Relaxed structures: P-3m1 MgI2(0001) on Fm-3m K2Pt(110)

8 cells of MgI2(0001) on 3 of K2Pt(110), with [1-100] along [001]; the film is strained by +4.1% and −4.3% in the plane and +0.3% along its normal. The learned potential PET-MAD placed the film on the substrate, for up to three pairs of terminations. DFT then relaxed up to 6 Å on each side of the interface, with the rest of the substrate held and the rest of the film rigid, and the same atoms of each slab alone.

The interface (48 I, 54 K, 24 Mg and 27 Pt atoms), relaxed in r2SCAN+rVV10:
153
Lattice="0 7.4952 0 -15.8998 0 0 0 0 56" pbc="T T F"
K -13.248 1.771 7.37
K -7.948 1.771 7.37
K -2.648 1.771 7.37
K -13.249 5.721 7.374
K -7.949 5.721 7.374
K -2.649 5.721 7.374
Pt -10.606 7.491 7.528
Pt -5.306 7.491 7.528
Pt -0.006 7.491 7.528
Pt -13.255 3.746 9.949
Pt -7.955 3.746 9.949
Pt -2.655 3.746 9.949
K -10.602 1.88 10.049
K -5.302 1.88 10.049
K -0.002 1.88 10.049
K -10.599 5.613 10.054
K -5.3 5.613 10.054
K 0 5.613 10.054
Pt -10.6 0 12.661
Pt -5.3 0 12.661
Pt 0 0 12.661
K -13.25 1.874 12.661
K -7.95 1.874 12.661
K -2.65 1.874 12.661
K -13.25 5.621 12.661
K -7.95 5.621 12.661
K -2.65 5.621 12.661
K -10.6 1.874 15.311
K -5.3 1.874 15.311
K 0 1.874 15.311
Pt -13.25 3.748 15.311
Pt -7.95 3.748 15.311
Pt -2.65 3.748 15.311
K -10.6 5.621 15.311
K -5.3 5.621 15.311
K 0 5.621 15.311
Pt -10.6 0 17.961
Pt -5.3 0 17.961
Pt 0 0 17.961
K -13.25 1.874 17.961
K -7.95 1.874 17.961
K -2.65 1.874 17.961
K -13.25 5.621 17.961
K -7.95 5.621 17.961
K -2.65 5.621 17.961
K -10.6 1.874 20.611
K -5.3 1.874 20.611
K 0 1.874 20.611
Pt -13.25 3.748 20.611
Pt -7.95 3.748 20.611
Pt -2.65 3.748 20.611
K -10.6 5.621 20.611
K -5.3 5.621 20.611
K 0 5.621 20.611
Pt -10.6 0 23.261
Pt -5.3 0 23.261
Pt 0 0 23.261
K -13.25 1.874 23.261
K -7.95 1.874 23.261
K -2.65 1.874 23.261
K -13.25 5.621 23.261
K -7.95 5.621 23.261
K -2.65 5.621 23.261
K -15.894 1.85 25.911
K -10.614 1.852 25.909
K -5.299 1.866 25.9
K -15.894 5.616 25.902
K -10.611 5.613 25.9
K -5.299 5.61 25.894
Pt -13.253 3.732 25.96
Pt -7.956 3.734 25.976
Pt -2.647 3.735 25.971
K -13.256 1.781 28.532
K -7.966 1.762 28.524
K -2.638 1.767 28.526
K -13.253 5.658 28.533
K -7.959 5.683 28.534
K -2.647 5.678 28.534
Pt -15.89 7.468 28.539
Pt -10.621 7.47 28.55
Pt -5.299 7.479 28.587
I -15.405 3.716 31.541
I -11.424 3.715 31.549
I -7.445 3.711 31.612
I -3.489 3.712 31.599
I -9.432 7.449 31.582
I -5.468 7.433 31.567
I -13.415 7.468 31.634
I -1.498 7.457 31.6
Mg -3.511 1.099 33.335
Mg -15.421 1.209 33.269
Mg -11.4 1.189 33.278
Mg -13.415 4.947 33.279
Mg -9.438 4.996 33.277
Mg -5.467 5.034 33.29
Mg -1.492 4.979 33.277
Mg -7.431 1.075 33.351
I -13.414 2.474 34.922
I -9.443 2.474 34.929
I -5.465 2.478 34.946
I -1.49 2.473 34.926
I -15.402 6.202 34.947
I -7.462 6.147 35.035
I -11.43 6.197 34.957
I -3.468 6.159 35.018
I -13.415 0.031 38.503
I -9.44 0.031 38.503
I -5.465 0.031 38.503
I -1.49 0.031 38.503
I -15.403 3.778 38.503
I -11.428 3.778 38.503
I -7.453 3.778 38.503
I -3.478 3.778 38.503
Mg -15.403 1.28 40.174
Mg -11.428 1.28 40.174
Mg -7.453 1.28 40.174
Mg -3.478 1.28 40.174
Mg -13.415 5.027 40.174
Mg -9.44 5.027 40.174
Mg -5.465 5.027 40.174
Mg -1.49 5.027 40.174
I -13.415 2.529 41.846
I -9.44 2.529 41.846
I -5.465 2.529 41.846
I -1.49 2.529 41.846
I -15.403 6.277 41.846
I -11.428 6.277 41.846
I -7.453 6.277 41.846
I -3.478 6.277 41.846
I -13.419 0.094 45.365
I -9.444 0.094 45.365
I -5.469 0.094 45.365
I -1.494 0.094 45.365
I -15.406 3.842 45.365
I -11.431 3.842 45.365
I -7.456 3.842 45.365
I -3.482 3.842 45.365
Mg -15.407 1.335 47.029
Mg -11.432 1.335 47.029
Mg -7.457 1.335 47.029
Mg -3.482 1.335 47.029
Mg -13.419 5.083 47.029
Mg -9.444 5.083 47.029
Mg -5.469 5.083 47.029
Mg -1.494 5.083 47.029
I -13.417 2.583 48.686
I -9.442 2.583 48.686
I -5.467 2.583 48.686
I -1.492 2.583 48.686
I -15.405 6.331 48.686
I -11.43 6.331 48.686
I -7.455 6.331 48.686
I -3.48 6.331 48.686

The strained slab of P-3m1 MgI2(0001) alone (48 I and 24 Mg atoms), relaxed in r2SCAN+rVV10:
72
Lattice="0 7.4952 0 -15.8998 0 0 0 0 30.24" pbc="T T F"
I -15.411 3.712 6.614
I -11.436 3.712 6.614
I -7.461 3.712 6.614
I -3.486 3.712 6.614
I -13.423 7.46 6.614
I -9.448 7.46 6.614
I -5.473 7.46 6.614
I -1.498 7.46 6.614
Mg -15.412 1.21 8.277
Mg -11.437 1.21 8.277
Mg -7.462 1.21 8.277
Mg -3.487 1.21 8.277
Mg -13.424 4.958 8.277
Mg -9.449 4.958 8.277
Mg -5.474 4.958 8.277
Mg -1.499 4.958 8.277
I -13.424 2.451 9.944
I -9.449 2.451 9.944
I -5.474 2.451 9.944
I -1.499 2.451 9.944
I -15.412 6.199 9.944
I -11.437 6.199 9.944
I -7.462 6.199 9.944
I -3.487 6.199 9.944
I -13.42 0.022 13.443
I -9.445 0.022 13.443
I -5.47 0.022 13.443
I -1.495 0.022 13.443
I -15.407 3.769 13.443
I -11.433 3.769 13.443
I -7.458 3.769 13.443
I -3.483 3.769 13.443
Mg -15.407 1.271 15.114
Mg -11.433 1.271 15.114
Mg -7.458 1.271 15.114
Mg -3.483 1.271 15.114
Mg -13.42 5.018 15.114
Mg -9.445 5.018 15.114
Mg -5.47 5.018 15.114
Mg -1.495 5.018 15.114
I -13.42 2.52 16.786
I -9.445 2.52 16.786
I -5.47 2.52 16.786
I -1.495 2.52 16.786
I -15.407 6.268 16.786
I -11.433 6.268 16.786
I -7.458 6.268 16.786
I -3.483 6.268 16.786
I -13.424 0.085 20.305
I -9.449 0.085 20.305
I -5.474 0.085 20.305
I -1.499 0.085 20.305
I -15.411 3.833 20.305
I -11.436 3.833 20.305
I -7.461 3.833 20.305
I -3.486 3.833 20.305
Mg -15.412 1.326 21.969
Mg -11.437 1.326 21.969
Mg -7.462 1.326 21.969
Mg -3.487 1.326 21.969
Mg -13.424 5.074 21.969
Mg -9.449 5.074 21.969
Mg -5.474 5.074 21.969
Mg -1.499 5.074 21.969
I -13.422 2.574 23.626
I -9.447 2.574 23.626
I -5.472 2.574 23.626
I -1.497 2.574 23.626
I -15.409 6.322 23.626
I -11.434 6.322 23.626
I -7.459 6.322 23.626
I -3.485 6.322 23.626
